Relaxed structures from a DFT study of the aqueous cleavage of the Si-C bond of Si(OH)3-CH2Si(OH)3 (a cluster model of SiC or SiCO) by OH⁻; 3 further explicit waters

They can include metastable forms and fragments. Learned potentials proposed many of the starting structures.

The reactants' complex (1 C, 15 H, 10 O and 2 Si atoms, charge -1, singlet), relaxed in B3LYP-D4 in a continuum of water:
28
pbc="F F F"
O 1.665 -0.564 -1.624
Si 0.021 -0.793 -1.75
O -0.156 -1.397 -3.302
O -0.574 -1.861 -0.728
C -0.855 0.865 -1.663
Si -0.733 1.919 -0.152
O -1.079 1.074 1.225
O -1.796 3.171 -0.351
O 0.739 2.615 0.072
O 2.618 0.729 0.636
O 1.017 -0.314 2.504
O -2.529 -1.114 0.784
O 0.819 -2.745 1.277
H 2.032 -0.137 -0.817
H 0.206 -0.858 -4.02
H -1.788 -1.468 0.178
H -1.929 0.661 -1.832
H -0.522 1.481 -2.519
H 2.167 0.314 1.423
H -1.851 3.837 0.351
H 1.5 2.019 0.281
H 3.547 0.859 0.874
H 0.254 0.185 2.136
H 0.916 -1.229 2.136
H -2.535 -1.701 1.555
H -1.698 0.293 1.133
H 0.281 -2.434 0.473
H 0.263 -3.404 1.718

The products' complex (1 C, 15 H, 10 O and 2 Si atoms, charge -1, singlet), relaxed in B3LYP-D4 in a continuum of water:
28
pbc="F F F"
O 1.593 0.002 -2.378
Si 1.737 -0.193 -0.749
O 1.236 1.187 0.019
O 0.814 -1.48 -0.263
C 3.486 -0.518 -0.281
Si -1.26 -0.05 2.224
O -0.086 1.095 2.499
O -2.12 0.232 0.917
O -0.521 -1.54 2.215
O -2.214 -0.039 3.576
O -1.031 0.494 -2.952
O -1.756 -1.404 -1.066
O -1.215 2.071 -0.678
H 0.674 0.188 -2.708
H 0.401 1.621 -0.305
H 0.537 1.195 1.747
H 3.86 -1.43 -0.772
H 4.133 0.324 -0.573
H -1.638 1.414 -0.025
H -1.985 -0.806 -0.274
H 0.076 -1.664 1.446
H -1.781 -0.198 4.427
H -1.399 -0.28 -2.469
H -1.162 1.221 -2.303
H -2.332 -2.18 -1.008
H -0.1 -1.563 -0.648
H 3.572 -0.655 0.809
H -1.518 2.955 -0.424

An intermediate (1 C, 15 H, 10 O and 2 Si atoms, charge -1, singlet), relaxed in B3LYP-D4 in a continuum of water:
28
pbc="F F F"
O -3.358 1.228 1.002
Si -2.038 0.222 1.032
O -2.693 -1.29 1.089
O -1.253 0.615 2.423
C -0.968 0.333 -0.474
Si 0.22 -1.108 -0.8
O 0.498 -1.588 -2.406
O -1.079 -2.364 -0.711
O 0.969 -1.888 0.523
O 1.645 0.018 -0.857
O 1.491 1.893 -2.827
O 2.124 1.875 1.016
O 1.313 -0.212 2.674
H -3.212 2.157 1.23
H -2.206 -1.876 0.441
H -0.321 0.293 2.554
H -0.448 1.304 -0.484
H -1.67 0.338 -1.328
H 1.168 -1.051 -2.85
H -1.539 -2.488 -1.553
H 0.495 -2.692 0.786
H 2.494 -0.445 -0.911
H 0.543 2.065 -2.922
H 1.546 1.211 -2.109
H 1.404 2.522 0.996
H 1.908 1.229 0.287
H 1.695 0.579 2.228
H 1.274 -0.882 1.95

A reactant or product on its own (1 C, 8 H, 6 O and 2 Si atoms, singlet), relaxed in B3LYP-D4 in a continuum of water:
17
pbc="F F F"
O -1.604 1.434 -2.209
Si -0.582 0.486 -1.341
O -1.044 -1.072 -1.614
O 0.937 0.797 -1.904
C -0.642 0.689 0.497
Si 0.423 -0.53 1.393
O 1.918 -0.326 0.718
O -0.129 -2.071 1.217
O 0.475 -0.386 3.029
H -1.413 2.381 -2.287
H -1.07 -1.414 -2.521
H 1.656 0.492 -1.321
H -1.683 0.58 0.847
H -0.311 1.711 0.75
H 2.656 -0.885 1.008
H -0.44 -2.306 0.327
H 0.852 0.42 3.411

A reactant or product on its own (1 C, 6 H, 3 O and 1 Si atoms, singlet), relaxed in B3LYP-D4 in a continuum of water:
11
pbc="F F F"
C -1.303 -0.13 0.599
Si 0.368 -0.042 -0.171
O 1.531 -0.867 0.659
O 0.465 -0.794 -1.636
O 0.737 1.563 -0.289
H -1.301 0.343 1.595
H -1.62 -1.178 0.714
H -2.048 0.391 -0.025
H 1.711 -0.606 1.575
H -0.128 -0.497 -2.342
H 1.587 1.818 -0.679
